Relaxed structures from a DFT study of these cases:
- bis(tert-butylimido)bis(dimethylamido)molybdenum adsorbed on a full inhibitor layer of pyridine (bound by pyridine → C5H4N* + ½ H2; 4.6 per nm²) on bare Mo(110)
- the reaction Mo(NtBu)2(NMe2)2 → Mo(NtBu)2(NMe2)* + NMe2* (Mo(NtBu)2(NMe2)2 = bis(tert-butylimido)bis(dimethylamido)molybdenum) at a full inhibitor layer of pyridine (bound by pyridine → C5H4N* + ½ H2; 4.6 per nm²) on bare Mo(110)
- the reaction [C5H4N]* + Mo(NtBu)2(NMe2)2 → NMe2* + [C5H4N]Mo(NtBu)2(NMe2)* (Mo(NtBu)2(NMe2)2 = bis(tert-butylimido)bis(dimethylamido)molybdenum) at a full inhibitor layer of pyridine (bound by pyridine → C5H4N* + ½ H2; 4.6 per nm²) on bare Mo(110)
- the reaction Mo(NtBu)2(NMe2)2 → Mo(NtBu)(NMe2)2* + NtBu* (Mo(NtBu)2(NMe2)2 = bis(tert-butylimido)bis(dimethylamido)molybdenum) at a full inhibitor layer of pyridine (bound by pyridine → C5H4N* + ½ H2; 4.6 per nm²) on bare Mo(110)
- bis(tert-butylimido)bis(dimethylamido)molybdenum adsorbed on a full inhibitor layer of pyridine (bound by pyridine → C5H4N* + ½ H2; 4.6 per nm²), less one molecule per cell, on bare Mo(110)
- the reaction [C5H4N]* + Mo(NtBu)2(NMe2)2 → NMe2* + [C5H4N]Mo(NtBu)2(NMe2)* (Mo(NtBu)2(NMe2)2 = bis(tert-butylimido)bis(dimethylamido)molybdenum) at a full inhibitor layer of pyridine (bound by pyridine → C5H4N* + ½ H2; 4.6 per nm²), less one molecule per cell, on bare Mo(110)
- the reaction Mo(NtBu)2(NMe2)2 → Mo(NtBu)2(NMe2)* + NMe2* (Mo(NtBu)2(NMe2)2 = bis(tert-butylimido)bis(dimethylamido)molybdenum) at a full inhibitor layer of pyridine (bound by pyridine → C5H4N* + ½ H2; 4.6 per nm²), less one molecule per cell, on bare Mo(110)
- the reaction Mo(NtBu)2(NMe2)2 → Mo(NtBu)(NMe2)2* + NtBu* (Mo(NtBu)2(NMe2)2 = bis(tert-butylimido)bis(dimethylamido)molybdenum) at a full inhibitor layer of pyridine (bound by pyridine → C5H4N* + ½ H2; 4.6 per nm²), less one molecule per cell, on bare Mo(110)

They can include metastable forms and reference structures, such as a clean host or a free molecule. Learned potentials proposed many of the starting structures, and made any amorphous part.

A slab (C42H54Mo89N10), relaxed in r2SCAN+rVV10 with the first 44 atoms held:
195
Lattice="12.9631 0 0 -6.1003 11.8623 0 0 0 30" pbc="T T F"
Mo 6.482 0 6
Mo 9.15 0.539 6
Mo 11.819 1.078 6
Mo 1.525 1.618 6
Mo 4.194 2.157 6
Mo 6.863 2.696 6
Mo 9.532 3.235 6
Mo -0.762 3.774 6
Mo 1.906 4.314 6
Mo 4.575 4.853 6
Mo 7.244 5.392 6
Mo -3.05 5.931 6
Mo -0.381 6.47 6
Mo 2.288 7.01 6
Mo 4.957 7.549 6
Mo 7.625 8.088 6
Mo -2.669 8.627 6
Mo 0 9.166 6
Mo 2.669 9.706 6
Mo 5.338 10.245 6
Mo -4.957 10.784 6
Mo -2.288 11.323 6
Mo 0 0 8.223
Mo 2.669 0.539 8.223
Mo 5.338 1.078 8.223
Mo 8.007 1.618 8.223
Mo 10.676 2.157 8.223
Mo 0.381 2.696 8.223
Mo 3.05 3.235 8.223
Mo 5.719 3.774 8.223
Mo 8.388 4.314 8.223
Mo -1.906 4.853 8.223
Mo 0.763 5.392 8.223
Mo 3.431 5.931 8.223
Mo 6.1 6.47 8.223
Mo 8.769 7.01 8.223
Mo -1.525 7.549 8.223
Mo 1.144 8.088 8.223
Mo 3.813 8.627 8.223
Mo 6.482 9.166 8.223
Mo -3.813 9.706 8.223
Mo -1.144 10.245 8.223
Mo 1.525 10.784 8.223
Mo 4.194 11.323 8.223
Mo 6.458 0.01 10.444
Mo 11.813 1.087 10.431
Mo 1.552 1.615 10.441
Mo 4.196 2.179 10.435
Mo 6.89 2.683 10.438
Mo -0.74 3.768 10.435
Mo 2.263 7.038 10.406
Mo -2.665 8.616 10.444
Mo 9.141 0.526 10.47
Mo 9.552 3.242 10.481
Mo 1.914 4.337 10.459
Mo 4.586 4.849 10.469
Mo 7.242 5.362 10.481
Mo 9.894 5.938 10.46
Mo -0.393 6.463 10.477
Mo 4.972 7.537 10.495
Mo 7.581 8.075 10.496
Mo 0.002 9.188 10.466
Mo 2.674 9.691 10.452
Mo 5.331 10.25 10.47
Mo -4.969 10.767 10.453
Mo -2.295 11.325 10.461
Mo 2.655 0.58 12.572
Mo 5.339 1.096 12.591
Mo 7.992 1.647 12.619
Mo 10.684 2.129 12.605
Mo 0.392 2.709 12.567
Mo 5.729 3.812 12.646
Mo 8.42 4.295 12.639
Mo 0.775 5.42 12.631
Mo 3.372 5.897 12.615
Mo 8.782 7.011 12.593
Mo -1.526 7.581 12.606
Mo 1.128 8.068 12.618
Mo 3.784 8.624 12.568
Mo -3.818 9.736 12.634
Mo -1.157 10.241 12.609
Mo 4.177 11.315 12.619
Mo 6.817 11.839 12.585
Mo 3.066 3.18 12.681
Mo -1.878 4.818 12.695
Mo 1.537 10.827 12.656
Mo 6.073 6.448 12.834
Mo 6.545 9.147 12.79
C 6.887 0.465 14.246
C -1.077 3.11 14.224
C -2.614 6.51 14.22
C 3.065 10.162 14.23
N -4.329 11.22 14.208
N -0.217 4.256 14.283
C 3.993 4.721 14.268
N 9.568 5.317 14.303
N 2.147 9.071 14.296
C 7.392 10.534 14.332
N -0.309 11.408 14.27
N 5.378 4.943 14.434
N 6.27 7.781 14.523
H 8.355 7.821 14.842
H 4.172 7.85 14.815
C 3.375 3.67 15.011
H 3.262 0.53 15.067
H 2.301 3.675 15.162
C 2.286 0.093 15.256
H 10.962 1.572 15.4
C -2.164 7.087 15.447
C 7.432 7.628 15.394
C 5.097 7.751 15.386
H -1.587 8.006 15.381
H -1.666 10.311 15.408
H 4.19 11.552 15.419
C 7.407 0.858 15.513
H 8.242 1.554 15.512
C 11.56 2.475 15.457
H 8.864 3.79 15.528
C 0.199 4.704 15.525
C 9.362 4.752 15.546
H 0.86 5.565 15.499
H 1.052 7.783 15.51
C 1.772 8.593 15.536
C 3.529 10.693 15.467
C -0.807 10.97 15.481
H 7.057 4.545 15.599
C 6.769 10.66 15.604
C 5.974 4.538 15.715
H 5.838 10.137 15.744
H 7.475 6.63 15.839
C 4.193 2.861 15.877
H 5.005 6.783 15.896
C 5.447 3.258 16.197
H 7.405 8.352 16.217
H 5.136 8.523 16.154
H 3.793 1.958 16.321
C 1.626 0.253 16.439
C -5.697 11.438 16.622
C 6.94 0.349 16.691
C -0.982 2.952 16.666
C -0.168 4.107 16.689
C 9.771 5.331 16.705
C -2.453 6.537 16.663
C 2.255 9.093 16.706
C 3.161 10.18 16.677
C -0.258 11.32 16.675
H 6.079 2.648 16.823
H 2.052 0.877 17.215
H 7.396 0.634 17.63
H -1.246 2.444 17.587
H 0.177 4.522 17.623
H 9.541 4.835 17.638
H -2.114 7.009 17.579
H 1.912 8.67 17.64
H 3.542 10.607 17.598
H -0.678 10.921 17.59
H 6.72 11.534 17.554
H 2.26 3.519 17.818
Mo 5.778 5.374 17.825
H 1.694 6.108 17.807
H 8.592 2.343 18.331
H 5.808 9.185 18.33
N 4.11 5.33 18.352
N 6.365 7.159 18.416
H 4.46 8.036 18.381
H 8.1 8.352 18.41
H 8.376 6.62 18.646
N 6.874 4.291 18.686
C 5.46 8.235 18.761
C 2.496 3.616 18.877
C 1.891 6.072 18.879
C 7.705 7.442 18.885
H 6.078 1.764 19.013
H 3.281 2.896 19.116
C 2.98 5.037 19.188
H 2.226 7.061 19.198
C 8.656 2.784 19.327
H 9.438 3.545 19.311
H 0.966 5.836 19.413
H 1.605 3.376 19.465
C 7.309 3.405 19.731
C 6.268 2.3 19.944
H 5.407 8.371 19.854
H 8.951 2.01 20.039
H 7.716 7.604 19.974
H 5.325 2.735 20.277
H 6.609 1.587 20.699
C 3.377 5.153 20.664
H 4.145 4.419 20.91
H 8.22 5.002 20.882
H 3.775 6.148 20.869
C 7.486 4.207 21.028
H 6.539 4.665 21.318
H 2.511 4.98 21.308
H 7.829 3.559 21.839

A slab (C42H54Mo89N10), relaxed in r2SCAN+rVV10 with the first 44 atoms held:
195
Lattice="12.9631 0 0 -6.1003 11.8623 0 0 0 30" pbc="T T F"
Mo 6.482 0 6
Mo 9.15 0.539 6
Mo 11.819 1.078 6
Mo 1.525 1.618 6
Mo 4.194 2.157 6
Mo 6.863 2.696 6
Mo 9.532 3.235 6
Mo -0.762 3.774 6
Mo 1.906 4.314 6
Mo 4.575 4.853 6
Mo 7.244 5.392 6
Mo -3.05 5.931 6
Mo -0.381 6.47 6
Mo 2.288 7.01 6
Mo 4.957 7.549 6
Mo 7.625 8.088 6
Mo -2.669 8.627 6
Mo 0 9.166 6
Mo 2.669 9.706 6
Mo 5.338 10.245 6
Mo -4.957 10.784 6
Mo -2.288 11.323 6
Mo 0 0 8.223
Mo 2.669 0.539 8.223
Mo 5.338 1.078 8.223
Mo 8.007 1.618 8.223
Mo 10.676 2.157 8.223
Mo 0.381 2.696 8.223
Mo 3.05 3.235 8.223
Mo 5.719 3.774 8.223
Mo 8.388 4.314 8.223
Mo -1.906 4.853 8.223
Mo 0.763 5.392 8.223
Mo 3.431 5.931 8.223
Mo 6.1 6.47 8.223
Mo 8.769 7.01 8.223
Mo -1.525 7.549 8.223
Mo 1.144 8.088 8.223
Mo 3.813 8.627 8.223
Mo 6.482 9.166 8.223
Mo -3.813 9.706 8.223
Mo -1.144 10.245 8.223
Mo 1.525 10.784 8.223
Mo 4.194 11.323 8.223
Mo 6.455 0.008 10.446
Mo 11.812 1.088 10.436
Mo 1.548 1.61 10.428
Mo -0.744 3.766 10.436
Mo 4.583 4.87 10.449
Mo 2.262 7.043 10.397
Mo -2.666 8.614 10.447
Mo 2.675 9.689 10.443
Mo 9.143 0.531 10.48
Mo 4.202 2.189 10.451
Mo 6.889 2.677 10.459
Mo 9.549 3.239 10.495
Mo 1.916 4.328 10.452
Mo 7.236 5.351 10.498
Mo 9.883 5.928 10.464
Mo -0.395 6.461 10.475
Mo 4.978 7.541 10.489
Mo 7.585 8.082 10.492
Mo 0.005 9.187 10.465
Mo 5.334 10.254 10.472
Mo -4.968 10.766 10.46
Mo -2.293 11.324 10.46
Mo 2.649 0.567 12.563
Mo 5.345 1.041 12.612
Mo 7.994 1.625 12.619
Mo 10.691 2.129 12.631
Mo 0.391 2.72 12.555
Mo 3.086 3.185 12.612
Mo 0.781 5.429 12.609
Mo 3.351 5.934 12.572
Mo 8.781 7.008 12.595
Mo -1.524 7.576 12.601
Mo 1.13 8.078 12.612
Mo 3.788 8.632 12.557
Mo -3.821 9.729 12.635
Mo -1.171 10.218 12.614
Mo 4.187 11.327 12.634
Mo 6.822 11.839 12.59
Mo 5.768 3.763 12.719
Mo 8.424 4.287 12.692
Mo -1.881 4.815 12.707
Mo 1.561 10.81 12.663
Mo 6.09 6.48 12.794
Mo 6.553 9.153 12.797
C 3.987 4.72 14.169
C -2.633 6.503 14.217
C 3.105 10.159 14.247
N -4.358 11.355 14.227
C 6.87 0.331 14.262
C -1.037 3.097 14.254
N -0.238 4.294 14.256
N 5.361 5.067 14.307
N 9.59 5.288 14.349
N 2.138 9.108 14.292
C 7.449 10.528 14.33
N -0.411 11.381 14.292
N 6.271 7.767 14.535
H 4.167 7.715 14.857
H 8.357 7.685 14.883
C 6.191 4.227 15.048
H 2.353 3.623 15.109
C 3.428 3.781 15.113
H 3.103 0.78 15.154
H 7.17 4.652 15.223
C 2.202 0.198 15.326
H -1.619 8.064 15.304
C 0.275 4.77 15.45
H 0.842 5.692 15.365
C -2.151 7.122 15.412
C 7.415 7.57 15.422
C 5.106 7.673 15.414
H -1.869 10.415 15.418
C 7.382 0.734 15.528
H 8.282 1.345 15.535
H 11.236 1.506 15.519
C -1.169 2.436 15.511
H 0.957 7.872 15.481
C 1.724 8.638 15.525
C 3.571 10.66 15.496
C -0.975 11.026 15.496
H 4.271 11.489 15.467
H 8.951 3.783 15.648
C 9.443 4.749 15.613
C 6.811 10.548 15.605
H 5.91 9.968 15.7
H 7.377 6.588 15.908
H 5.112 6.719 15.949
C 4.195 3.135 16.043
C 5.618 3.395 16.142
H 7.433 8.327 16.217
H 5.107 8.467 16.167
H 6.201 2.488 16.317
C 1.559 0.2 16.523
C 0.143 4.107 16.629
C 6.809 0.347 16.71
H 3.752 2.415 16.72
C -0.586 2.897 16.662
C 9.88 5.369 16.742
C -2.376 6.591 16.65
C 2.218 9.098 16.706
C 3.17 10.147 16.698
C -5.713 11.29 16.668
C -0.449 11.4 16.695
H 1.945 0.806 17.329
H 0.608 4.514 17.518
H -2.026 7.096 17.544
H -0.663 2.328 17.58
H 1.849 8.677 17.633
H 3.558 10.549 17.628
H -0.928 11.077 17.612
H 6.694 11.295 17.6
H 7.226 0.675 17.654
H 9.669 4.906 17.694
H 9.074 1.393 18.029
H 10.053 2.857 17.971
H 4.573 7.693 18.119
Mo 5.969 4.148 18.206
H 3.795 6.114 18.242
N 5.892 6.088 18.433
H 6.929 7.909 18.355
C 9.545 2.164 18.64
H 2.259 2.619 18.568
N 7.585 3.597 18.645
H 7.944 6.479 18.611
C 4.603 6.729 18.64
C 6.988 6.937 18.86
H 3.253 1.218 19.016
N 4.694 3.442 19.182
H 10.296 1.685 19.275
C 2.723 2.09 19.404
C 8.511 2.893 19.506
H 4.416 6.913 19.707
H 7.192 1.194 19.793
H 9.775 4.648 19.794
H 2.475 4.78 19.839
H 6.949 7.12 19.943
H 1.938 1.749 20.084
C 3.703 3.014 20.133
C 7.777 1.89 20.396
C 9.216 3.929 20.395
C 2.955 4.245 20.66
H 4.89 1.391 20.947
H 8.492 1.32 20.995
H 8.48 4.475 20.988
H 7.095 2.411 21.066
H 9.915 3.433 21.073
H 3.65 4.925 21.156
C 4.341 2.263 21.303
H 2.188 3.945 21.378
H 5.032 2.913 21.842
H 3.568 1.929 22

A slab (C30H24Mo88N6), relaxed in r2SCAN+rVV10 with the first 44 atoms held:
148
Lattice="12.9631 0 0 -6.1003 11.8623 0 0 0 25" pbc="T T F"
Mo 6.482 0 6
Mo 9.15 0.539 6
Mo 11.819 1.078 6
Mo 1.525 1.618 6
Mo 4.194 2.157 6
Mo 6.863 2.696 6
Mo 9.532 3.235 6
Mo -0.762 3.774 6
Mo 1.906 4.314 6
Mo 4.575 4.853 6
Mo 7.244 5.392 6
Mo -3.05 5.931 6
Mo -0.381 6.47 6
Mo 2.288 7.01 6
Mo 4.957 7.549 6
Mo 7.625 8.088 6
Mo -2.669 8.627 6
Mo 0 9.166 6
Mo 2.669 9.706 6
Mo 5.338 10.245 6
Mo -4.957 10.784 6
Mo -2.288 11.323 6
Mo 0 0 8.223
Mo 2.669 0.539 8.223
Mo 5.338 1.078 8.223
Mo 8.007 1.618 8.223
Mo 10.676 2.157 8.223
Mo 0.381 2.696 8.223
Mo 3.05 3.235 8.223
Mo 5.719 3.774 8.223
Mo 8.388 4.314 8.223
Mo -1.906 4.853 8.223
Mo 0.763 5.392 8.223
Mo 3.431 5.931 8.223
Mo 6.1 6.47 8.223
Mo 8.769 7.01 8.223
Mo -1.525 7.549 8.223
Mo 1.144 8.088 8.223
Mo 3.813 8.627 8.223
Mo 6.482 9.166 8.223
Mo -3.813 9.706 8.223
Mo -1.144 10.245 8.223
Mo 1.525 10.784 8.223
Mo 4.194 11.323 8.223
Mo 6.449 0.009 10.432
Mo 4.175 2.164 10.437
Mo 6.87 2.686 10.443
Mo -0.741 3.761 10.447
Mo 4.581 4.852 10.445
Mo -3.055 5.945 10.447
Mo 2.278 7.035 10.449
Mo 7.621 8.095 10.442
Mo -2.65 8.599 10.417
Mo 9.116 0.541 10.463
Mo 11.811 1.075 10.461
Mo 1.539 1.59 10.455
Mo 9.544 3.249 10.47
Mo 1.912 4.316 10.456
Mo 7.247 5.386 10.472
Mo -0.382 6.456 10.471
Mo 4.976 7.539 10.459
Mo 0.01 9.189 10.491
Mo 2.68 9.729 10.463
Mo 5.341 10.232 10.457
Mo -4.967 10.765 10.503
Mo -2.29 11.297 10.48
Mo 2.663 0.618 12.634
Mo 5.33 1.067 12.597
Mo 8.009 1.621 12.595
Mo 10.693 2.191 12.622
Mo 0.375 2.732 12.571
Mo 3.108 3.219 12.607
Mo 5.746 3.766 12.61
Mo 8.391 4.306 12.613
Mo 3.371 5.885 12.611
Mo 6.081 6.465 12.614
Mo 8.741 7.059 12.614
Mo -1.54 7.549 12.627
Mo 1.088 7.99 12.607
Mo 3.736 8.602 12.637
Mo -3.851 9.7 12.642
Mo -1.117 10.22 12.625
Mo 4.286 11.411 12.646
Mo 0.03 0.002 12.697
Mo -1.936 4.872 12.664
Mo 0.781 5.404 12.656
Mo 6.37 9.125 12.748
Mo 1.594 10.728 12.788
C 6.899 0.588 14.218
C -1.17 3.354 14.237
C 4.116 4.346 14.228
N -0.14 11.372 14.247
N -0.028 4.209 14.311
N 5.184 5.293 14.272
N 9.332 5.487 14.272
C -2.592 6.469 14.253
C 3.065 10.242 14.3
N 1.478 0.105 14.425
C -4.103 10.677 14.488
N 3.435 8.909 14.634
C 3.946 11.286 14.795
C 4.775 8.639 14.872
C 5.357 11.02 14.864
C 5.788 9.633 14.96
H 9.625 0.334 15.197
H 4.959 7.656 15.277
H 5.98 11.775 15.332
H 0.986 1.885 15.377
H 10.431 2.183 15.436
H 2.955 2.985 15.432
H 8.079 4.285 15.423
H -1.34 10.122 15.407
C 1.355 0.881 15.545
C 7.232 1.182 15.48
H 7.919 2.023 15.463
C 11.309 2.822 15.472
C 3.743 3.73 15.464
C 0.521 4.501 15.542
C 8.869 5.025 15.489
H 1.366 5.182 15.511
C 5.765 5.58 15.498
H 6.575 6.301 15.457
C -2.092 6.902 15.522
H -1.281 7.626 15.511
H 6.689 9.394 15.513
C -0.64 10.947 15.469
C -3.849 10.153 15.79
H -3.499 9.129 15.869
C -0.301 11.52 16.648
C 6.711 0.746 16.661
C -1.072 3.108 16.675
C 0.04 3.987 16.708
C 4.348 4.026 16.651
C 5.383 4.993 16.663
C 9.35 5.461 16.683
C -2.577 6.427 16.707
C 1.619 0.393 16.791
C -4.051 10.911 16.914
H 6.977 1.228 17.594
H 11.5 2.68 17.591
H 4.054 3.52 17.562
H 0.516 4.262 17.64
H 8.937 5.054 17.598
H 5.892 5.268 17.579
H -2.168 6.772 17.649
H -0.741 11.143 17.562
H 1.477 1.026 17.657
H -3.868 10.491 17.898

A slab (C42H54Mo89N10), relaxed in r2SCAN+rVV10 with the first 44 atoms held:
195
Lattice="12.9631 0 0 -6.1003 11.8623 0 0 0 30" pbc="T T F"
Mo 6.482 0 6
Mo 9.15 0.539 6
Mo 11.819 1.078 6
Mo 1.525 1.618 6
Mo 4.194 2.157 6
Mo 6.863 2.696 6
Mo 9.532 3.235 6
Mo -0.762 3.774 6
Mo 1.906 4.314 6
Mo 4.575 4.853 6
Mo 7.244 5.392 6
Mo -3.05 5.931 6
Mo -0.381 6.47 6
Mo 2.288 7.01 6
Mo 4.957 7.549 6
Mo 7.625 8.088 6
Mo -2.669 8.627 6
Mo 0 9.166 6
Mo 2.669 9.706 6
Mo 5.338 10.245 6
Mo -4.957 10.784 6
Mo -2.288 11.323 6
Mo 0 0 8.223
Mo 2.669 0.539 8.223
Mo 5.338 1.078 8.223
Mo 8.007 1.618 8.223
Mo 10.676 2.157 8.223
Mo 0.381 2.696 8.223
Mo 3.05 3.235 8.223
Mo 5.719 3.774 8.223
Mo 8.388 4.314 8.223
Mo -1.906 4.853 8.223
Mo 0.763 5.392 8.223
Mo 3.431 5.931 8.223
Mo 6.1 6.47 8.223
Mo 8.769 7.01 8.223
Mo -1.525 7.549 8.223
Mo 1.144 8.088 8.223
Mo 3.813 8.627 8.223
Mo 6.482 9.166 8.223
Mo -3.813 9.706 8.223
Mo -1.144 10.245 8.223
Mo 1.525 10.784 8.223
Mo 4.194 11.323 8.223
Mo 4.169 2.181 10.408
Mo 6.874 2.684 10.431
Mo -0.753 3.755 10.439
Mo 1.902 4.319 10.448
Mo 4.579 4.855 10.437
Mo -3.049 5.947 10.44
Mo 2.298 7.028 10.437
Mo 4.971 7.539 10.441
Mo 7.637 8.095 10.414
Mo 9.109 0.505 10.488
Mo 11.798 1.06 10.47
Mo 1.512 1.588 10.466
Mo 9.538 3.245 10.46
Mo 7.247 5.387 10.461
Mo -0.389 6.453 10.456
Mo -2.621 8.637 10.455
Mo 0.018 9.199 10.515
Mo 2.679 9.705 10.506
Mo 5.331 10.227 10.473
Mo -4.945 10.777 10.478
Mo -2.293 11.323 10.46
Mo 0.35 11.829 10.485
Mo 5.328 1.105 12.515
Mo 2.648 0.621 12.593
Mo 7.982 1.674 12.589
Mo 10.686 2.185 12.592
Mo 0.376 2.709 12.565
Mo 3.099 3.247 12.591
Mo 5.709 3.794 12.6
Mo 8.386 4.315 12.595
Mo 0.761 5.361 12.591
Mo 3.402 5.931 12.591
Mo 6.099 6.453 12.593
Mo 8.716 7.05 12.598
Mo -1.6 7.512 12.609
Mo 1.12 7.992 12.561
Mo 6.428 9.157 12.599
Mo -3.784 9.701 12.628
Mo -1.948 4.856 12.651
Mo 4.192 11.428 12.695
Mo 3.807 8.596 12.752
Mo 6.884 11.747 12.786
Mo -1.065 10.225 12.963
Mo 1.551 10.672 13.026
C 6.865 0.447 14.21
C -1.196 3.314 14.206
C 4.052 4.415 14.221
H 0.306 7.39 14.203
N -0.091 4.229 14.269
N 5.173 5.309 14.259
N 9.325 5.416 14.263
C -2.692 6.486 14.256
N 1.547 0.07 14.422
N 5.463 0.163 14.359
C -3.845 10.721 14.476
C 5.294 8.923 14.614
C 3.231 10.3 14.578
N 0.213 9.553 14.695
C 6.15 10.11 14.72
N 3.868 8.998 14.801
C 5.491 11.399 14.816
C 0.712 8.203 14.932
C 4.063 11.446 14.908
H 8.458 1.712 15.001
C 7.406 1.446 15.093
H 1.798 8.135 15.061
H 5.695 8.055 15.123
H 12.114 0.353 15.303
H 9.685 0.459 15.311
C 4.759 0.788 15.347
H 7.047 9.968 15.308
H 3.723 0.523 15.411
H 0.919 1.814 15.373
H 10.41 2.17 15.428
C 11.286 2.807 15.45
H 8.144 4.114 15.375
H 6.632 6.227 15.431
C 1.403 0.859 15.538
H 2.695 3.304 15.464
C 3.531 3.995 15.48
C 0.443 4.542 15.501
C 8.868 4.918 15.467
H 1.252 5.264 15.473
C 5.73 5.626 15.483
C -2.313 6.989 15.536
H -1.644 7.84 15.548
H 0.279 7.742 15.827
C -3.467 10.274 15.774
H -2.995 9.306 15.854
C 0.068 10.154 16.05
C 6.666 2.009 16.111
H 0.656 11.061 16.178
C 5.328 1.622 16.27
H -0.973 10.387 16.288
C -1.085 3.091 16.645
C 0.009 3.985 16.665
C 4.051 4.404 16.674
C 5.208 5.217 16.67
C 9.269 5.397 16.674
C -2.774 6.473 16.716
C 1.796 0.44 16.776
H 7.106 2.733 16.786
H 0.425 9.449 16.8
Mo 3.258 9.855 16.936
C -3.714 11.02 16.902
H 4.72 1.996 17.079
H 6.772 8.449 17.233
H 5.193 7.647 17.35
N 5.127 9.722 17.531
H 1.628 1.079 17.635
H 11.497 2.67 17.565
H 3.623 4.06 17.61
H 0.492 4.25 17.593
H 8.869 4.956 17.579
H 5.703 5.5 17.59
H 8.914 1.98 17.663
H 2.1 5.86 17.67
H 0.498 6.609 17.683
H -2.457 6.893 17.664
N 2.548 8.426 17.678
C 5.795 8.461 17.741
H 6.901 10.797 17.704
H 5.436 11.773 17.845
H -3.437 10.643 17.881
N 2.819 11.244 17.913
C 5.881 10.812 18.099
H 6.603 0.691 18.207
C 1.383 6.403 18.287
C 9.169 1.67 18.676
H 10.255 1.634 18.764
C 2.006 7.698 18.796
H 5.979 8.284 18.813
H 0.124 8.78 18.861
C 8.586 0.284 18.985
C 7.063 0.365 19.137
H 1.081 5.772 19.128
H 5.95 10.723 19.195
H 3.894 6.735 19.258
H 8.796 2.416 19.383
H 0.55 11.253 19.395
C 0.935 8.502 19.537
C 3.16 7.371 19.756
H 6.804 1.073 19.928
H 1.357 9.411 19.957
H 3.658 8.289 20.073
H 4.193 11.602 20.214
C 3.108 11.649 20.299
H 0.515 7.905 20.351
H 2.783 6.848 20.638
H 2.743 10.657 20.559
H 8.954 0.473 21.111
